Relaxed crystal structures

NdSe (Fm-3m), relaxed in PBE:
{"group": "Fm-3m", "cell": {"a": 5.98}, "sites": [["Nd", "4a", 0, 0, 0], ["Se", "4b", 0.5, 0.5, 0.5]]}

NdS (Fm-3m), relaxed in PBE:
{"group": "Fm-3m", "cell": {"a": 5.757}, "sites": [["Nd", "4a", 0, 0, 0], ["S", "4b", 0.5, 0.5, 0.5]]}

TbS (Fm-3m), relaxed in PBE:
{"group": "Fm-3m", "cell": {"a": 5.553}, "sites": [["Tb", "4a", 0, 0, 0], ["S", "4b", 0.5, 0.5, 0.5]]}

GdS (Fm-3m), relaxed in PBE:
{"group": "Fm-3m", "cell": {"a": 5.609}, "sites": [["Gd", "4a", 0, 0, 0], ["S", "4b", 0.5, 0.5, 0.5]]}

SmS (Fm-3m), no spin, relaxed in PBE:
{"group": "Fm-3m", "cell": {"a": 5.666}, "sites": [["Sm", "4a", 0, 0, 0], ["S", "4b", 0.5, 0.5, 0.5]]}
